Relaxed point defects in Al2GeO5 (P-1)

Each is one defect in a periodic cell, named by the atoms that it adds and removes. Nearby atoms may have rearranged, and its site needn't be the most stable one. Unless it was free, the lattice is the bulk crystal's, which may come from another functional.

One O vacancy (Al24Ge12O59, charge +2), loosely relaxed in r2SCAN:
95
Lattice="5.6185 -2.2644 -7.7053 7.0455 7.1237 -0.0016 4.2593 -4.8623 7.7021" pbc="T T T"
O 6.407 -2.601 -6.494
O 7.774 1.763 -5.826
O 10.555 1.839 -5.635
Al 9.189 0.543 -5.396
Al 6.321 0.699 -5.408
O 7.614 -0.693 -5.194
Ge 10.544 3.537 -5.115
O 5.014 -0.595 -4.856
Al 6.292 -2.073 -4.731
O 7.715 -3.191 -4.132
O 11.983 3.935 -4.147
O 9.147 3.951 -4.11
O 9.133 0.813 -3.561
O 6.375 0.971 -3.473
O 11.995 1.048 -3.517
Al 4.893 -0.079 -3.04
Al 10.678 -0.131 -3.031
O 11.834 -1.639 -2.844
O 6.439 -1.517 -2.831
Ge 7.728 0.044 -2.784
Ge 13.428 1.357 -2.559
O 3.74 -1.489 -2.471
O 9.151 -1.501 -2.465
Al 9.308 4.575 -2.399
Al 7.779 -2.897 -2.282
Al 10.58 -2.934 -2.306
Al 4.942 -2.931 -2.241
O 6.358 -4.052 -2.03
O 9.168 -4.048 -1.888
O 10.495 3.15 -1.91
O 10.516 0.339 -1.245
O 4.86 0.387 -1.245
O 2.259 0.426 -1.052
O 13.527 0.43 -1.053
O 7.904 0.315 -1.046
Al 3.623 -0.916 -0.653
Al 14.844 -0.943 -0.673
O 13.418 -2.168 -0.57
Al 9.245 -0.984 -0.606
O 9.196 4.964 -0.601
Ge 9.153 -5.157 -0.475
O 4.981 -2.188 -0.494
O 7.803 -2.244 -0.523
O 10.59 -2.222 -0.508
Ge 4.919 2.011 -0.528
Ge 10.51 1.979 -0.549
O 6.36 4.893 -0.517
O 6.373 2.248 0.416
O 10.592 -4.9 0.492
Ge 6.406 -1.991 0.525
Ge 12.026 -1.986 0.496
O 9.124 2.182 0.514
O 11.946 2.214 0.451
Ge 7.801 5.164 0.47
O 7.742 -4.944 0.555
O 3.531 2.193 0.555
Al 2.092 0.981 0.691
Al 7.704 0.954 0.656
Al 13.328 0.97 0.683
O 3.393 -0.408 1.072
O 9.063 -0.409 1.096
O 14.689 -0.411 1.068
O 6.429 -0.352 1.221
O 12.064 -0.365 1.231
O 6.366 -3.109 1.901
O 7.798 4.056 1.858
O 10.55 4.06 2.032
O 9.144 -3.046 2.066
Al 7.749 -4.361 2.316
Al 9.158 2.759 2.301
Al 6.373 2.949 2.252
Al 11.974 2.915 2.276
O 7.639 1.58 2.437
O 13.256 1.548 2.462
Ge 3.479 -1.368 2.568
Ge 9.119 -1.35 2.595
O 5.082 1.685 2.808
O 10.677 1.649 2.868
Al 6.294 0.211 2.983
Al 11.938 0.164 2.995
O 4.91 -0.97 3.512
O 10.574 -1.013 3.548
O 7.732 -0.881 3.568
O 7.753 -3.9 4.126
O 9.186 3.237 4.126
O 4.956 -3.89 4.217
Al 10.58 2.152 4.686
O 11.924 0.468 4.907
Ge 6.385 -3.487 5.153
O 9.265 0.789 5.224
Al 7.729 -0.465 5.37
Al 10.459 -0.54 5.361
O 6.388 -1.788 5.665
O 9.164 -1.729 5.784
O 10.523 2.616 6.478

One Al vacancy (Al23Ge12O60, charge -3), loosely relaxed in r2SCAN:
95
Lattice="5.6185 -2.2644 -7.7053 7.0455 7.1237 -0.0016 4.2593 -4.8623 7.7021" pbc="T T T"
O 6.378 -2.603 -6.495
O 7.926 1.877 -5.744
O 10.569 1.801 -5.65
Al 8.992 0.486 -5.364
O 7.722 -0.835 -5.253
Ge 10.534 3.499 -5.137
O 4.895 -0.709 -4.79
Al 6.289 -1.895 -4.74
O 11.988 3.844 -4.208
O 7.695 -3.214 -4.148
O 9.152 3.97 -4.145
O 9.164 0.899 -3.541
O 11.989 0.985 -3.498
O 6.244 1.103 -3.283
Al 4.998 -0.147 -3.055
Al 10.597 -0.199 -3.028
O 11.872 -1.665 -2.85
O 6.256 -1.653 -2.835
Ge 7.761 1.346 -2.56
Ge 13.424 1.36 -2.559
O 9.295 -1.561 -2.462
Al 7.747 -2.746 -2.355
O 3.637 -1.582 -2.44
Al 4.944 -2.91 -2.328
Al 10.572 -2.937 -2.271
Al 9.162 4.368 -2.336
O 6.362 -4.065 -2.037
O 7.804 3.071 -2.044
O 9.105 -4.017 -1.916
O 10.552 3.097 -1.901
O 4.839 0.321 -1.212
O 10.52 0.349 -1.245
O 2.266 0.372 -1.058
O 13.509 0.422 -1.056
O 7.945 0.424 -1.031
Al 3.58 -0.979 -0.692
Al 9.232 -0.968 -0.669
Al 14.833 -0.975 -0.698
O 7.768 -2.164 -0.58
O 13.391 -2.158 -0.597
O 9.17 4.926 -0.55
Ge 9.166 -5.151 -0.515
O 4.963 -2.23 -0.474
O 10.605 -2.201 -0.492
Ge 4.904 1.957 -0.521
Ge 10.548 1.973 -0.522
O 6.347 4.904 -0.479
O 10.693 -4.935 0.198
O 7.758 -4.973 0.546
Ge 6.401 -2.007 0.521
Ge 12.026 -2.03 0.549
O 3.526 2.187 0.537
O 6.353 2.195 0.453
O 11.978 2.221 0.461
Ge 7.778 5.16 0.511
O 9.168 2.193 0.556
Al 7.74 0.948 0.694
Al 2.052 1.008 0.691
Al 13.354 0.956 0.698
O 3.405 -0.452 1.032
O 14.661 -0.441 1.042
O 9.068 -0.387 1.06
O 6.447 -0.365 1.234
O 12.048 -0.337 1.203
O 6.354 -3.12 1.894
O 8.994 -2.995 1.917
O 7.788 4.013 1.878
O 10.553 4.071 2.066
Al 7.918 -4.375 2.323
Al 9.173 2.769 2.328
Al 6.329 2.918 2.277
Al 11.999 2.921 2.301
Ge 9.139 -1.414 2.547
O 13.247 1.547 2.456
O 7.638 1.571 2.453
Ge 3.47 -1.33 2.564
O 5.058 1.655 2.836
O 10.675 1.673 2.84
Al 6.312 0.185 3.008
Al 11.952 0.172 2.982
O 4.928 -0.992 3.494
O 10.567 -0.971 3.496
O 7.77 -0.872 3.555
O 9.181 3.171 4.144
O 4.95 -3.874 4.227
O 7.778 -3.925 4.154
Al 10.625 2.057 4.697
O 11.898 0.599 4.856
Ge 6.404 -3.524 5.161
O 9.315 0.698 5.233
Al 10.604 -0.686 5.391
Al 7.773 -0.495 5.362
O 6.4 -1.801 5.611
O 9.153 -1.742 5.828
O 10.468 2.598 6.45

One Al vacancy (Al23Ge12O60, charge -2, atomic moments summing to 0.9 μB), loosely relaxed in r2SCAN:
95
Lattice="5.6185 -2.2644 -7.7053 7.0455 7.1237 -0.0016 4.2593 -4.8623 7.7021" pbc="T T T"
O 6.382 -2.599 -6.494
O 7.895 1.844 -5.748
O 10.559 1.802 -5.651
Al 9.047 0.512 -5.367
O 7.677 -0.797 -5.256
Ge 10.52 3.501 -5.147
O 4.93 -0.689 -4.805
Al 6.281 -1.956 -4.729
O 7.716 -3.161 -4.165
O 11.972 3.876 -4.219
O 9.147 3.96 -4.146
O 9.16 0.896 -3.543
O 11.985 0.991 -3.502
O 6.25 1.094 -3.293
Al 10.599 -0.197 -3.02
Al 5.004 -0.138 -3.019
O 11.873 -1.665 -2.852
O 6.252 -1.653 -2.838
Ge 7.763 1.347 -2.554
Ge 13.425 1.355 -2.562
O 9.294 -1.561 -2.463
O 3.646 -1.573 -2.45
Al 4.943 -2.91 -2.311
Al 10.573 -2.938 -2.276
Al 7.751 -2.745 -2.347
Al 9.16 4.367 -2.334
O 6.366 -4.063 -2.058
O 7.803 3.068 -2.037
O 9.106 -4.019 -1.924
O 10.554 3.101 -1.899
O 4.839 0.328 -1.198
O 10.519 0.349 -1.24
O 2.266 0.375 -1.073
O 13.509 0.418 -1.06
O 7.939 0.419 -1.028
Al 3.576 -0.972 -0.689
Al 9.229 -0.967 -0.671
Al 14.836 -0.975 -0.7
O 7.769 -2.171 -0.572
O 13.393 -2.167 -0.588
O 9.176 4.933 -0.55
Ge 9.162 -5.15 -0.523
O 4.956 -2.225 -0.468
O 10.597 -2.209 -0.492
Ge 4.903 1.966 -0.512
Ge 10.547 1.974 -0.52
O 6.348 4.905 -0.475
O 10.684 -4.929 0.213
O 7.761 -4.974 0.547
Ge 6.397 -1.997 0.518
Ge 12.017 -2.035 0.538
O 6.35 2.201 0.462
O 11.98 2.214 0.464
Ge 7.781 5.158 0.508
O 3.52 2.182 0.551
O 9.166 2.186 0.559
Al 7.735 0.948 0.696
Al 2.042 1.005 0.653
Al 13.354 0.953 0.691
O 3.389 -0.429 1.044
O 14.668 -0.434 1.041
O 9.062 -0.406 1.066
O 6.439 -0.36 1.234
O 12.056 -0.355 1.212
O 6.363 -3.118 1.89
O 9.025 -3.022 1.936
O 7.788 4.021 1.884
O 10.554 4.067 2.056
Al 7.874 -4.358 2.313
Al 9.172 2.761 2.328
Al 6.335 2.919 2.279
Al 11.999 2.917 2.297
O 13.263 1.545 2.454
O 7.634 1.569 2.457
Ge 9.146 -1.416 2.559
Ge 3.487 -1.344 2.556
O 5.043 1.658 2.837
O 10.68 1.668 2.838
Al 6.316 0.184 3.009
Al 11.949 0.172 2.988
O 4.933 -0.995 3.493
O 10.574 -0.981 3.502
O 7.77 -0.885 3.554
O 7.785 -3.939 4.146
O 9.185 3.175 4.14
O 4.953 -3.875 4.216
Al 10.628 2.057 4.695
O 11.902 0.598 4.857
Ge 6.406 -3.521 5.146
O 9.315 0.696 5.234
Al 10.605 -0.686 5.399
Al 7.774 -0.496 5.363
O 6.4 -1.805 5.614
O 9.151 -1.746 5.831
O 10.474 2.599 6.449

One Ge vacancy (Al24Ge11O60, charge -4), loosely relaxed in r2SCAN:
95
Lattice="5.6185 -2.2644 -7.7053 7.0455 7.1237 -0.0016 4.2593 -4.8623 7.7021" pbc="T T T"
O 6.425 -2.624 -6.525
O 10.388 1.729 -5.774
O 7.893 1.751 -5.692
Al 6.4 0.745 -5.479
Al 9.139 0.426 -5.35
O 7.603 -0.727 -5.265
O 5.045 -0.554 -4.887
Al 6.171 -2.149 -4.735
O 9.028 3.869 -4.288
O 7.752 -3.157 -4.162
O 12.07 3.802 -4.18
O 9.191 0.861 -3.515
O 6.347 1.019 -3.495
O 11.974 0.985 -3.507
Al 5.006 -0.201 -3.036
Al 10.614 -0.214 -2.972
O 11.886 -1.658 -2.796
O 6.268 -1.599 -2.829
Ge 7.801 1.335 -2.56
Ge 13.414 1.417 -2.591
Al 4.936 -2.969 -2.474
O 3.648 -1.567 -2.508
O 9.277 -1.543 -2.485
Al 9.192 4.295 -2.522
Al 7.755 -2.687 -2.359
Al 10.579 -2.896 -2.111
O 7.774 3.05 -2.064
O 9.098 -4.052 -1.962
O 6.399 -4.031 -2.003
O 10.547 3.083 -1.913
O 4.843 0.345 -1.251
O 10.503 0.35 -1.208
O 2.233 0.388 -1.072
O 13.521 0.477 -1.102
O 7.887 0.428 -1.036
Al 3.552 -1.008 -0.733
Al 14.844 -0.941 -0.69
O 7.75 -2.158 -0.562
Al 9.329 -1.058 -0.605
O 9.17 4.911 -0.624
Ge 9.13 -5.101 -0.528
O 10.485 -2.333 -0.455
O 4.928 -2.22 -0.488
Ge 4.889 1.977 -0.512
Ge 10.548 1.982 -0.52
O 6.38 4.916 -0.519
O 13.519 -2.168 -0.42
O 10.573 -4.938 0.458
Ge 6.359 -1.959 0.485
O 6.333 2.215 0.456
O 11.974 2.22 0.478
Ge 7.796 5.14 0.472
O 7.75 -4.929 0.553
O 3.503 2.087 0.551
O 9.159 2.184 0.558
Al 2.057 0.94 0.681
Al 13.352 0.92 0.693
Al 7.702 0.967 0.691
O 3.393 -0.464 1.025
O 14.609 -0.431 1.007
O 9.004 -0.393 1.082
O 6.413 -0.34 1.248
O 12.131 -0.356 1.282
Ge 13.388 -1.764 1.561
O 6.38 -3.072 1.882
O 7.786 4.014 1.853
O 10.559 4.078 2.05
O 9.142 -3.042 2.072
Al 7.783 -4.382 2.328
Al 9.149 2.767 2.325
Al 11.996 2.935 2.279
Al 6.259 3.041 2.286
O 7.612 1.592 2.454
O 13.29 1.63 2.471
Ge 3.523 -1.333 2.575
Ge 9.124 -1.339 2.579
O 10.675 1.687 2.836
O 5.055 1.639 2.864
Al 11.959 0.183 2.993
Al 6.329 0.206 3.054
O 4.966 -0.995 3.511
O 10.542 -0.963 3.524
O 7.756 -0.885 3.608
O 7.798 -3.938 4.148
O 9.181 3.198 4.124
O 4.96 -3.853 4.204
Al 10.624 2.08 4.692
O 11.904 0.618 4.84
Ge 6.41 -3.506 5.139
O 9.322 0.734 5.237
Al 10.602 -0.65 5.405
Al 7.742 -0.448 5.551
O 6.399 -1.821 5.68
O 9.158 -1.757 5.814
O 10.524 2.643 6.457

One interstitial O atom (Al24Ge12O61, charge -2), loosely relaxed in r2SCAN:
97
Lattice="5.6185 -2.2644 -7.7053 7.0455 7.1237 -0.0016 4.2593 -4.8623 7.7021" pbc="T T T"
O 6.373 -2.608 -6.425
O 7.756 1.746 -5.801
O 10.482 1.847 -5.563
Al 6.299 0.674 -5.392
Al 9.135 0.482 -5.335
O 7.58 -0.706 -5.234
Ge 10.485 3.552 -5.113
O 4.968 -0.609 -4.875
O 10.651 -0.585 -4.789
Al 6.25 -2.051 -4.671
O 11.936 3.876 -4.171
O 7.722 -3.124 -4.101
O 9.094 3.974 -4.136
O 6.297 0.996 -3.557
O 9.075 0.87 -3.507
O 11.976 1.03 -3.463
Al 4.899 -0.154 -3.017
Al 10.603 -0.181 -2.962
O 11.902 -1.698 -2.819
O 6.183 -1.631 -2.819
O 3.558 -1.628 -2.459
Ge 13.412 1.383 -2.517
O 9.33 -1.557 -2.409
Ge 7.666 1.314 -2.42
Al 10.594 -2.949 -2.285
Al 7.743 -2.69 -2.299
Al 9.117 4.303 -2.307
Al 4.88 -2.935 -2.247
O 7.745 3.083 -2.058
O 6.359 -4.026 -2.008
O 9.111 -3.992 -1.86
O 10.504 3.048 -1.853
O 4.304 0.445 -1.379
O 10.921 0.197 -1.18
O 1.94 0.35 -1.007
O 13.57 0.445 -1.027
O 8.724 0.734 -1.006
O 6.53 0.894 -1.029
Al 3.429 -0.983 -0.695
Al 14.846 -0.941 -0.67
O 7.751 -2.005 -0.574
Al 9.371 -0.953 -0.623
Ge 9.121 -5.137 -0.493
O 13.417 -2.161 -0.539
O 4.918 -2.126 -0.476
Ge 10.394 1.82 -0.526
Ge 5.023 1.892 -0.527
O 9.124 4.9 -0.518
O 10.602 -2.297 -0.427
O 6.336 4.955 -0.441
O 7.708 -4.913 0.542
O 10.543 -4.895 0.504
Ge 12.041 -1.988 0.536
Ge 6.354 -1.881 0.507
O 11.87 2.19 0.468
Al 7.623 1.128 0.561
O 3.562 2.129 0.58
Ge 7.755 5.143 0.569
Al 2.057 0.985 0.7
Al 13.277 0.988 0.679
O 9.134 2.299 0.664
O 6.265 2.444 0.66
O 3.344 -0.433 1.06
O 9.085 -0.41 1.091
O 14.658 -0.385 1.072
O 12.063 -0.366 1.27
O 6.425 -0.281 1.269
O 6.338 -3.074 1.833
O 9.117 -3.051 2.032
O 7.774 4.099 2.012
O 10.525 4.099 2.105
Al 7.722 -4.345 2.299
Al 11.941 2.945 2.265
O 13.232 1.585 2.441
Al 9.134 2.77 2.396
Al 6.321 2.987 2.379
O 7.617 1.59 2.508
Ge 3.474 -1.322 2.592
Ge 9.13 -1.348 2.577
O 10.661 1.68 2.878
Al 6.346 0.239 3.036
Al 11.924 0.21 3.034
O 4.933 -0.97 3.507
O 10.565 -0.983 3.52
O 7.747 -0.923 3.577
O 7.709 -3.95 4.072
O 4.955 -3.849 4.218
O 9.183 3.206 4.199
Al 10.642 2.09 4.723
O 11.881 0.618 4.883
Ge 6.408 -3.568 5.202
O 9.305 0.719 5.265
Al 10.583 -0.653 5.44
Al 7.786 -0.531 5.405
O 6.395 -1.842 5.682
O 9.163 -1.741 5.846
O 10.496 2.634 6.488

One interstitial O atom (Al24Ge12O61, charge -1, atomic moments summing to 0.9 μB), loosely relaxed in r2SCAN:
97
Lattice="5.6185 -2.2644 -7.7053 7.0455 7.1237 -0.0016 4.2593 -4.8623 7.7021" pbc="T T T"
O 6.379 -2.608 -6.446
O 7.758 1.749 -5.807
O 10.496 1.834 -5.589
Al 6.293 0.673 -5.424
Al 9.133 0.492 -5.343
O 7.579 -0.703 -5.245
Ge 10.488 3.54 -5.117
O 4.965 -0.606 -4.888
O 10.653 -0.581 -4.8
Al 6.255 -2.054 -4.686
O 11.938 3.877 -4.18
O 7.717 -3.128 -4.11
O 9.095 3.965 -4.136
O 6.283 1.009 -3.592
O 9.088 0.883 -3.521
O 11.97 1.027 -3.458
Al 4.906 -0.173 -3.037
Al 10.591 -0.17 -2.967
O 11.888 -1.676 -2.805
O 6.186 -1.63 -2.834
O 3.576 -1.604 -2.457
Ge 7.664 1.325 -2.499
Ge 13.409 1.382 -2.516
O 9.314 -1.543 -2.41
Al 4.889 -2.926 -2.261
Al 10.579 -2.931 -2.274
Al 7.735 -2.696 -2.305
Al 9.112 4.319 -2.314
O 7.731 3.069 -2.057
O 6.354 -4.028 -2.013
O 9.107 -3.986 -1.86
O 10.5 3.07 -1.858
O 4.454 0.417 -1.328
O 10.791 0.262 -1.171
O 6.515 0.737 -1.113
O 2.064 0.376 -1.03
O 13.545 0.436 -1.027
O 8.565 0.708 -0.995
Al 3.457 -0.995 -0.683
Al 14.844 -0.945 -0.665
O 7.743 -2.027 -0.568
Al 9.323 -0.961 -0.622
Ge 9.114 -5.134 -0.497
O 4.92 -2.151 -0.469
O 13.416 -2.166 -0.534
Ge 5.009 1.937 -0.489
Ge 10.44 1.901 -0.496
O 9.125 4.907 -0.528
O 10.593 -2.263 -0.423
O 6.33 4.935 -0.437
O 7.709 -4.914 0.546
O 10.551 -4.896 0.482
Ge 12.037 -1.977 0.537
Ge 6.353 -1.903 0.518
O 11.908 2.218 0.479
O 3.56 2.145 0.58
O 6.325 2.368 0.628
Ge 7.757 5.141 0.562
Al 2.065 0.982 0.695
Al 13.298 0.988 0.689
Al 7.692 1.052 0.682
O 9.156 2.276 0.674
O 3.354 -0.428 1.061
O 9.043 -0.399 1.099
O 14.655 -0.391 1.074
O 12.054 -0.351 1.262
O 6.419 -0.295 1.279
O 6.345 -3.072 1.863
O 9.11 -3.042 2.021
O 7.776 4.084 1.994
O 10.532 4.103 2.101
Al 7.724 -4.344 2.311
Al 11.949 2.948 2.278
Al 9.149 2.787 2.406
Al 6.33 2.974 2.369
O 7.627 1.585 2.529
O 13.238 1.585 2.455
Ge 9.118 -1.351 2.59
Ge 3.476 -1.318 2.594
O 10.665 1.683 2.88
Al 11.925 0.212 3.031
Al 6.325 0.231 3.052
O 4.928 -0.966 3.52
O 10.56 -0.98 3.518
O 7.738 -0.922 3.591
O 7.724 -3.943 4.106
O 4.939 -3.843 4.22
O 9.184 3.207 4.205
Al 10.632 2.086 4.727
O 11.88 0.613 4.884
Ge 6.384 -3.529 5.175
O 9.301 0.715 5.269
Al 10.58 -0.651 5.438
Al 7.777 -0.513 5.41
O 6.383 -1.82 5.686
O 9.165 -1.753 5.852
O 10.505 2.628 6.495

One interstitial Al atom (Al25Ge12O60, charge +3), loosely relaxed in r2SCAN:
97
Lattice="5.6185 -2.2644 -7.7053 7.0455 7.1237 -0.0016 4.2593 -4.8623 7.7021" pbc="T T T"
O 6.383 -2.615 -6.472
O 7.773 1.684 -5.863
O 10.516 1.8 -5.675
Al 9.158 0.504 -5.308
O 7.616 -0.717 -5.249
Al 6.35 0.695 -5.232
Ge 10.478 3.504 -5.151
O 5.048 -0.575 -4.841
Al 6.252 -2.099 -4.684
O 11.931 3.856 -4.205
O 9.105 3.961 -4.158
O 7.737 -3.171 -4.143
O 9.185 0.95 -3.526
O 11.969 0.996 -3.505
O 6.365 1.004 -3.414
Al 10.581 -0.156 -3.052
Al 4.976 -0.213 -2.969
O 6.232 -1.68 -2.833
O 11.898 -1.612 -2.804
Ge 13.417 1.361 -2.592
O 3.653 -1.549 -2.45
Ge 7.819 1.4 -2.512
Al 10.545 -2.888 -2.4
O 9.308 -1.514 -2.45
Al 4.923 -2.944 -2.292
Al 7.72 -2.755 -2.339
Al 9.155 4.407 -2.348
O 6.374 -4.09 -2.028
O 7.784 3.09 -2.014
O 9.159 -3.976 -1.905
O 10.532 3.08 -1.896
O 4.867 0.349 -1.201
O 10.647 0.309 -1.164
O 13.395 0.348 -1.039
O 2.258 0.415 -1.012
O 7.964 0.437 -1.035
Al 3.593 -0.985 -0.666
Al 9.135 -0.996 -0.676
O 7.77 -2.204 -0.561
O 13.254 -2.164 -0.591
Al 14.937 -0.979 -0.637
Ge 4.958 1.984 -0.554
Ge 9.136 -5.109 -0.55
O 4.952 -2.223 -0.468
O 10.748 -2.185 -0.511
Al 11.982 -0.791 -0.475
Ge 10.589 2.06 -0.453
O 6.363 4.893 -0.453
O 9.193 4.95 -0.544
Ge 12.02 -3.431 0.054
O 10.693 -4.824 0.35
Ge 6.381 -1.976 0.517
O 6.341 2.224 0.472
O 3.447 2.301 0.456
O 12.05 2.31 0.477
Ge 7.807 5.122 0.522
O 7.811 -4.92 0.571
O 9.182 2.182 0.581
Al 7.742 0.972 0.7
Al 2.071 0.844 0.75
Al 13.427 1.039 0.792
O 9.056 -0.43 1.04
O 14.703 -0.4 1.048
O 3.431 -0.384 1.073
O 6.442 -0.332 1.203
O 12.098 -0.201 1.166
O 6.425 -3.054 1.926
O 7.805 4.026 1.916
O 9.198 -3.059 2.062
O 10.575 4.091 2.064
Al 6.351 2.953 2.279
Al 12.026 2.972 2.32
Al 7.799 -4.313 2.37
Al 9.195 2.769 2.352
Ge 9.165 -1.351 2.55
O 7.628 1.568 2.467
O 13.337 1.638 2.517
Ge 3.507 -1.343 2.578
O 5.025 1.669 2.823
Al 11.94 0.188 2.943
O 10.716 1.704 2.852
Al 6.332 0.215 2.957
O 4.973 -0.964 3.496
O 10.582 -0.971 3.507
O 7.751 -0.905 3.541
O 7.836 -3.889 4.198
O 9.203 3.18 4.173
O 4.971 -3.793 4.254
Al 10.666 2.086 4.699
O 11.905 0.632 4.865
Ge 6.429 -3.545 5.178
Al 7.863 -0.425 5.281
O 9.318 0.735 5.28
Al 10.631 -0.64 5.405
O 6.395 -1.769 5.816
O 9.155 -1.717 5.813
O 10.489 2.647 6.484

One interstitial Al atom (Al25Ge12O60, charge +4, atomic moments summing to 0.9 μB), loosely relaxed in r2SCAN:
97
Lattice="5.6185 -2.2644 -7.7053 7.0455 7.1237 -0.0016 4.2593 -4.8623 7.7021" pbc="T T T"
O 6.377 -2.612 -6.472
O 7.776 1.702 -5.867
O 10.518 1.794 -5.68
Al 9.158 0.502 -5.311
O 7.618 -0.708 -5.248
Al 6.35 0.704 -5.233
Ge 10.484 3.486 -5.141
O 5.048 -0.574 -4.841
Al 6.253 -2.094 -4.685
O 11.934 3.855 -4.208
O 9.1 3.976 -4.176
O 7.735 -3.168 -4.141
O 9.184 0.956 -3.531
O 11.966 0.996 -3.507
O 6.358 1.007 -3.412
Al 10.572 -0.157 -3.066
Al 4.978 -0.213 -2.966
O 6.23 -1.68 -2.827
O 11.9 -1.604 -2.79
Ge 13.417 1.366 -2.603
O 9.308 -1.513 -2.45
Ge 7.814 1.396 -2.517
Al 10.544 -2.887 -2.401
O 3.656 -1.556 -2.444
Al 4.925 -2.948 -2.311
Al 7.721 -2.753 -2.339
Al 9.151 4.413 -2.346
O 6.368 -4.092 -2.018
O 7.791 3.089 -2.024
O 9.159 -3.974 -1.907
O 10.531 3.08 -1.915
O 4.872 0.327 -1.188
O 10.644 0.315 -1.171
O 2.259 0.411 -1.007
O 7.97 0.439 -1.035
O 13.399 0.36 -1.039
Al 3.583 -0.991 -0.66
Al 9.134 -1.001 -0.676
Ge 9.149 -5.105 -0.555
O 7.769 -2.206 -0.561
O 13.259 -2.159 -0.585
Al 14.945 -0.993 -0.64
Al 11.991 -0.796 -0.557
Ge 4.958 1.972 -0.552
O 4.94 -2.272 -0.451
O 10.753 -2.176 -0.507
Ge 10.542 2.057 -0.49
O 9.195 4.941 -0.542
O 6.366 4.886 -0.449
Ge 12.021 -3.434 0.05
O 10.696 -4.82 0.356
Ge 6.386 -1.975 0.515
O 6.343 2.219 0.47
O 3.447 2.302 0.455
O 12.022 2.257 0.487
Ge 7.809 5.122 0.526
O 7.828 -4.908 0.573
O 9.179 2.185 0.584
Al 7.739 0.97 0.7
Al 2.072 0.844 0.754
Al 13.492 1.048 0.779
O 9.067 -0.423 1.04
O 14.665 -0.419 1.049
O 3.43 -0.389 1.075
O 12.08 -0.14 1.133
O 6.443 -0.338 1.202
O 6.416 -3.075 1.909
O 7.806 4.027 1.918
O 9.196 -3.051 2.065
O 10.579 4.09 2.068
Al 6.355 2.948 2.275
Al 7.813 -4.307 2.378
Al 4.976 -4.133 2.37
Al 9.188 2.775 2.356
O 7.633 1.566 2.467
O 13.33 1.638 2.504
Ge 3.508 -1.34 2.583
Ge 9.165 -1.345 2.553
O 5.027 1.666 2.819
O 10.719 1.707 2.854
Al 6.333 0.217 2.958
Al 11.936 0.22 2.985
O 4.979 -0.967 3.497
O 10.588 -0.962 3.501
O 7.749 -0.906 3.541
O 7.831 -3.894 4.203
O 9.207 3.181 4.175
O 4.97 -3.794 4.268
Al 10.658 2.09 4.714
O 11.907 0.639 4.875
Ge 6.432 -3.543 5.189
Al 7.868 -0.433 5.281
O 9.322 0.73 5.281
Al 10.633 -0.649 5.411
O 6.395 -1.765 5.82
O 9.155 -1.725 5.816
O 10.486 2.644 6.496

One interstitial Al atom (Al25Ge12O60, charge +2, atomic moments summing to 0.9 μB), loosely relaxed in r2SCAN:
97
Lattice="5.6185 -2.2644 -7.7053 7.0455 7.1237 -0.0016 4.2593 -4.8623 7.7021" pbc="T T T"
O 6.391 -2.631 -6.468
O 7.782 1.684 -5.732
O 10.522 1.8 -5.676
Al 9.161 0.478 -5.288
O 7.613 -0.75 -5.217
Al 6.342 0.666 -5.241
Ge 10.485 3.506 -5.164
O 5.034 -0.59 -4.833
Al 6.259 -2.103 -4.684
O 11.934 3.855 -4.207
O 9.115 3.966 -4.168
O 7.728 -3.195 -4.131
O 9.2 0.941 -3.509
O 11.976 1.01 -3.515
O 6.355 0.99 -3.41
Al 4.97 -0.213 -2.971
Al 10.596 -0.158 -3.049
O 6.233 -1.678 -2.832
O 11.894 -1.597 -2.814
Ge 13.421 1.383 -2.602
O 3.651 -1.55 -2.454
O 9.296 -1.52 -2.463
Ge 7.814 1.388 -2.522
Al 10.556 -2.894 -2.383
Al 9.154 4.406 -2.359
Al 4.926 -2.933 -2.296
Al 7.73 -2.751 -2.333
O 6.374 -4.072 -2.029
O 7.787 3.081 -2.029
O 9.163 -3.978 -1.877
O 10.534 3.093 -1.905
O 4.873 0.336 -1.202
O 10.65 0.346 -1.181
O 2.259 0.437 -1.025
O 7.967 0.435 -1.037
O 13.389 0.409 -1.046
Al 3.581 -0.977 -0.675
Al 9.147 -0.997 -0.679
Al 14.922 -0.986 -0.651
O 7.764 -2.192 -0.558
O 13.309 -2.047 -0.628
O 9.188 4.948 -0.559
Ge 9.133 -5.126 -0.525
O 4.944 -2.222 -0.469
O 10.715 -2.094 -0.519
Al 11.985 -0.763 -0.5
Ge 4.953 1.963 -0.52
Ge 10.587 2.077 -0.462
O 6.365 4.895 -0.461
Ge 12.037 -3.37 0.146
O 10.611 -4.9 0.455
Ge 6.373 -1.974 0.518
O 6.37 2.227 0.464
O 12.038 2.321 0.482
Ge 7.807 5.12 0.516
O 7.781 -4.902 0.566
O 3.534 2.175 0.577
O 9.181 2.189 0.573
Al 2.074 0.859 0.749
Al 7.747 0.971 0.699
Al 13.423 1.05 0.784
O 9.055 -0.419 1.039
O 14.718 -0.382 1.044
O 3.408 -0.419 1.067
O 6.438 -0.329 1.205
O 12.103 -0.196 1.156
O 6.415 -3.05 1.93
O 7.809 4.024 1.91
O 9.194 -3.061 2.063
O 10.569 4.082 2.063
Al 9.193 2.764 2.349
Al 6.356 2.951 2.273
Al 12.018 2.967 2.325
Al 7.796 -4.317 2.367
Ge 9.174 -1.351 2.542
O 7.637 1.57 2.464
O 13.326 1.634 2.513
Ge 3.496 -1.351 2.578
O 5.046 1.671 2.837
O 10.705 1.69 2.843
Al 11.944 0.185 2.937
Al 6.335 0.215 2.966
O 4.956 -0.951 3.486
O 10.591 -0.983 3.5
O 7.771 -0.885 3.529
O 7.833 -3.911 4.185
O 4.959 -3.826 4.239
O 9.202 3.181 4.166
Al 10.657 2.071 4.694
O 11.908 0.62 4.856
Ge 6.423 -3.524 5.151
Al 7.85 -0.45 5.296
O 9.334 0.723 5.252
Al 10.627 -0.652 5.403
O 6.4 -1.773 5.618
O 9.154 -1.728 5.843
O 10.469 2.639 6.474
